Relaxed point defects in Sr4Bi2O (I4mm)

Each is one defect in a periodic cell, named by the atoms that it adds and removes. Nearby atoms may have rearranged, and its site needn't be the most stable one. Unless it was free, the lattice is the bulk crystal's, which may come from another functional.

Sr in place of one Bi atom (Bi15O8Sr33, charge +4, atomic moments summing to 0.2 μB), relaxed in r2SCAN+rVV10:
56
Lattice="-9.9889 0 0 0 -9.9889 0 -4.9945 -4.9945 17.528" pbc="T T T"
Sr -4.989 -0.176 0.058
Bi -7.436 -7.356 0.266
Bi -2.551 -7.363 0.277
Sr -5.004 -4.548 0.371
Bi -7.515 -2.418 0.403
Bi -2.475 -2.426 0.392
O -9.988 -9.89 2.51
O -4.993 -9.906 2.721
Sr -9.989 -7.414 2.727
O -9.989 -4.921 2.666
Sr -7.511 -9.9 2.78
Sr -2.476 -9.903 2.782
Sr -4.996 -7.421 2.773
O -4.997 -4.863 2.786
Sr -9.991 -2.405 2.789
Sr -7.536 -4.903 2.859
Sr -2.456 -4.904 2.85
Sr -4.993 -2.359 3.022
Bi -7.518 -7.433 5.178
Bi -2.469 -7.432 5.175
Bi -7.535 -2.392 5.242
Bi -2.452 -2.396 5.242
Sr -4.993 -4.953 5.737
Sr -4.992 -9.874 5.763
Sr -9.99 -4.94 5.785
Sr -9.987 -9.913 5.88
Sr -7.487 -7.471 8.477
Sr -2.506 -7.47 8.474
Sr -7.504 -2.493 8.514
Sr -2.488 -2.489 8.519
Bi -4.999 -9.957 9.145
Bi -4.996 -5.028 9.138
Bi -9.99 -5.004 9.182
Bi -9.989 -9.971 9.292
Sr -4.996 -12.496 11.409
Sr -9.987 -12.546 11.576
Sr -12.537 -9.986 11.601
Sr -7.445 -9.99 11.603
Sr -4.994 -7.516 11.613
Sr -9.992 -7.435 11.612
Sr -12.494 -5.029 11.589
Sr -7.486 -5.023 11.592
O -12.505 -12.485 11.858
O -7.47 -12.487 11.866
O -12.441 -7.528 11.979
O -7.542 -7.528 11.982
Bi -5 -9.968 14.042
Bi -4.991 -5.13 13.987
Bi -9.992 -4.903 14.118
Sr -12.954 -12.658 14.344
Sr -7.002 -12.665 14.371
Sr -12.578 -7.418 14.544
Sr -7.392 -7.419 14.524
Sr -9.985 -12.032 15.724
Sr -4.992 -9.875 17.449
Sr -4.999 -14.963 17.485

Sr in place of one Bi atom (Bi15O8Sr33, charge -2, atomic moments summing to 0.3 μB), relaxed in r2SCAN+rVV10:
56
Lattice="-9.9889 0 0 0 -9.9889 0 -4.9945 -4.9945 17.528" pbc="T T T"
Bi -7.449 -7.476 0.405
Bi -2.42 -7.482 0.42
Bi -7.449 -2.454 0.405
Bi -2.419 -2.453 0.415
O -9.935 -4.963 2.634
O -4.912 -4.965 2.608
Sr -7.38 -9.955 2.73
O -4.916 -9.959 2.656
Sr -2.439 -9.958 2.845
Sr -4.918 -7.457 2.795
Sr -9.915 -7.431 2.793
Sr -7.422 -4.961 2.777
Sr -2.432 -4.962 2.84
Sr -9.919 -2.495 2.792
Sr -4.917 -2.472 2.794
O -9.89 -9.958 2.881
Bi -7.366 -7.395 5.172
Bi -7.364 -2.528 5.175
Bi -2.427 -7.489 5.276
Bi -2.436 -2.443 5.276
Sr -9.706 -9.96 5.44
Sr -4.966 -4.996 5.831
Sr -5.005 -9.956 5.887
Sr -9.928 -4.934 5.966
Sr -7.567 -12.386 8.551
Sr -10.65 -10.098 8.556
Sr -7.574 -7.576 8.566
Sr -2.645 -7.193 8.613
Sr -2.739 -2.876 8.631
Bi -4.87 -10.012 9.203
Bi -5.186 -5.045 9.248
Bi -10.048 -4.994 9.283
Sr -10.07 -12.473 11.687
Sr -5.063 -12.505 11.748
Sr -12.538 -10.016 11.731
Sr -7.581 -10.024 11.659
Sr -10.088 -7.576 11.672
Sr -5.058 -7.538 11.723
Sr -7.598 -5.022 11.713
Sr -12.531 -5.023 11.837
O -7.553 -7.524 11.919
O -12.585 -12.555 12.048
O -7.539 -12.517 11.979
O -12.585 -7.476 12.054
Bi -5.063 -10.014 14.128
Bi -10.032 -5.027 14.14
Bi -5.084 -5.029 14.125
Bi -10.033 -10.012 14.168
Sr -7.566 -12.488 14.531
Sr -7.572 -7.543 14.511
Sr -12.515 -12.482 14.555
Sr -12.521 -7.542 14.558
Sr -4.96 -4.969 17.394
Sr -9.914 -14.959 17.469
Sr -14.952 -9.966 17.471
Sr -9.927 -9.963 17.505

Sr in place of one Bi atom (Bi15O8Sr33, charge -4, atomic moments summing to 0.3 μB), relaxed in r2SCAN+rVV10:
56
Lattice="-9.9889 0 0 0 -9.9889 0 -4.9945 -4.9945 17.528" pbc="T T T"
Bi -7.461 -7.495 0.42
Bi -2.42 -7.492 0.388
Bi -7.458 -2.463 0.414
Bi -2.421 -2.462 0.38
O -4.931 -9.975 2.512
O -9.932 -4.973 2.525
O -4.934 -4.981 2.478
Sr -2.445 -4.975 2.744
O -9.91 -9.965 2.794
Sr -7.392 -9.97 2.805
Sr -2.453 -9.969 2.752
Sr -4.931 -7.469 2.773
Sr -9.923 -7.438 2.802
Sr -7.425 -4.977 2.812
Sr -9.924 -2.503 2.801
Sr -4.927 -2.488 2.769
Bi -2.463 -7.472 5.112
Bi -2.456 -2.469 5.119
Bi -7.363 -7.427 5.187
Bi -7.358 -2.52 5.16
Sr -9.888 -9.938 5.49
Sr -4.866 -4.991 5.89
Sr -4.819 -9.972 5.975
Sr -10.073 -4.933 6.031
Sr -2.531 -7.22 8.467
Sr -2.742 -2.838 8.475
Sr -7.49 -2.444 8.519
Sr -7.606 -7.535 8.554
Sr -10.399 -10.262 8.719
Bi -4.998 -9.984 9.278
Bi -5.18 -5.046 9.307
Bi -9.997 -4.897 9.346
Sr -12.54 -10.02 11.721
Sr -7.599 -10.024 11.708
Sr -10.087 -7.525 11.707
Sr -5.056 -7.529 11.706
Sr -10.076 -12.474 11.76
Sr -5.063 -12.485 11.764
Sr -12.542 -4.998 11.808
Sr -7.585 -4.997 11.756
O -7.554 -7.502 11.985
O -7.522 -12.514 12.095
O -12.58 -7.464 12.082
O -12.607 -12.539 12.157
Bi -5.059 -9.99 14.138
Bi -5.073 -5.021 14.137
Bi -10.053 -9.995 14.191
Bi -10.048 -5.019 14.16
Sr -7.566 -7.528 14.517
Sr -12.537 -12.477 14.589
Sr -7.561 -12.478 14.565
Sr -12.537 -7.523 14.559
Sr -14.928 -9.969 17.475
Sr -9.963 -9.973 17.488
Sr -14.925 -4.98 17.453
Sr -9.955 -4.979 17.47
